Relaxed structures from a DFT study of perovskite CaTiO3 with 1 Si for Ti in 8 formula units; stress-free

They can include metastable forms, forms that only their symmetry keeps from distorting, and reference structures, such as a clean host or a free molecule. Many lattices were held, and may come from another functional. Learned potentials proposed many of the starting structures, and made any amorphous part.

A crystal, started in the perovskite structure (Ca8Ti7SiO24), relaxed in PBEsol with the lattice free:
{"group": "P-1", "cell": {"a": 7.543, "b": 7.558, "c": 7.564, "alpha": 89.23, "beta": 89.99, "gamma": 89.95}, "sites": [["Ca", "2i", 0.2513, 0.7374, 0.7273], ["Ca", "2i", 0.2528, 0.7295, 0.229], ["Ca", "2i", 0.2537, 0.2241, 0.742], ["Ca", "2i", 0.2549, 0.2298, 0.225], ["O", "2i", 0.031, 0.9561, 0.7511], ["O", "2i", 0.0317, 0.2495, 0.9545], ["O", "2i", 0.0451, 0.4561, 0.2498], ["O", "2i", 0.0462, 0.7507, 0.4581], ["O", "2i", 0.2505, 0.4671, 0.5541], ["O", "2i", 0.2509, 0.0519, 0.4792], ["O", "2i", 0.2509, 0.5396, 0.964], ["O", "2i", 0.2618, 0.9763, 0.0347], ["O", "2i", 0.4535, 0.751, 0.4674], ["O", "2i", 0.4546, 0.4662, 0.2493], ["O", "2i", 0.469, 0.9671, 0.7616], ["O", "2i", 0.4691, 0.2382, 0.9668], ["Si", "1d", 0.5, 0, 0], ["Ti", "1a", 0, 0, 0], ["Ti", "1b", 0, 0, 0.5], ["Ti", "1c", 0, 0.5, 0], ["Ti", "1e", 0.5, 0.5, 0], ["Ti", "1f", 0.5, 0, 0.5], ["Ti", "1g", 0, 0.5, 0.5], ["Ti", "1h", 0.5, 0.5, 0.5]]}

A crystal, started in the perovskite structure (Ca8Ti7SiO24), relaxed in r2SCAN+rVV10 with the lattice free:
{"group": "P-1", "cell": {"a": 7.553, "b": 7.563, "c": 7.569, "alpha": 89.39, "beta": 90.0, "gamma": 89.97}, "sites": [["Ca", "2i", 0.2517, 0.7387, 0.7295], ["Ca", "2i", 0.2532, 0.7319, 0.2295], ["Ca", "2i", 0.254, 0.2258, 0.7434], ["Ca", "2i", 0.2551, 0.2306, 0.2266], ["O", "2i", 0.0293, 0.9564, 0.7512], ["O", "2i", 0.0298, 0.2493, 0.9548], ["O", "2i", 0.0442, 0.4563, 0.2498], ["O", "2i", 0.0453, 0.7507, 0.4584], ["O", "2i", 0.2505, 0.4671, 0.5528], ["O", "2i", 0.2509, 0.537, 0.9638], ["O", "2i", 0.2509, 0.0506, 0.4802], ["O", "2i", 0.2623, 0.9773, 0.0322], ["O", "2i", 0.4545, 0.7511, 0.4686], ["O", "2i", 0.4554, 0.4674, 0.2493], ["O", "2i", 0.4709, 0.9685, 0.7621], ["O", "2i", 0.4711, 0.2377, 0.9682], ["Si", "1d", 0.5, 0, 0], ["Ti", "1a", 0, 0, 0], ["Ti", "1b", 0, 0, 0.5], ["Ti", "1c", 0, 0.5, 0], ["Ti", "1e", 0.5, 0.5, 0], ["Ti", "1f", 0.5, 0, 0.5], ["Ti", "1g", 0, 0.5, 0.5], ["Ti", "1h", 0.5, 0.5, 0.5]]}

A crystal, started in the perovskite structure (Ca8Ti7SiO24), relaxed in LDA with the lattice free:
{"group": "P-1", "cell": {"a": 7.469, "b": 7.487, "c": 7.494, "alpha": 90.88, "beta": 90.0, "gamma": 90.03}, "sites": [["Ca", "2i", 0.2454, 0.2288, 0.2765], ["Ca", "2i", 0.2464, 0.2225, 0.7589], ["Ca", "2i", 0.2475, 0.7275, 0.2722], ["Ca", "2i", 0.2487, 0.7365, 0.7746], ["O", "2i", 0.0319, 0.2384, 0.5345], ["O", "2i", 0.0321, 0.9658, 0.7386], ["O", "2i", 0.0468, 0.4645, 0.2505], ["O", "2i", 0.048, 0.751, 0.0343], ["O", "2i", 0.2384, 0.9756, 0.4643], ["O", "2i", 0.2492, 0.0538, 0.0215], ["O", "2i", 0.2492, 0.5415, 0.5367], ["O", "2i", 0.2496, 0.4665, 0.944], ["O", "2i", 0.4524, 0.7507, 0.0431], ["O", "2i", 0.4535, 0.4549, 0.25], ["O", "2i", 0.4669, 0.2496, 0.5468], ["O", "2i", 0.4677, 0.9548, 0.7489], ["Si", "1b", 0, 0, 0.5], ["Ti", "1a", 0, 0, 0], ["Ti", "1c", 0, 0.5, 0], ["Ti", "1d", 0.5, 0, 0], ["Ti", "1e", 0.5, 0.5, 0], ["Ti", "1f", 0.5, 0, 0.5], ["Ti", "1g", 0, 0.5, 0.5], ["Ti", "1h", 0.5, 0.5, 0.5]]}
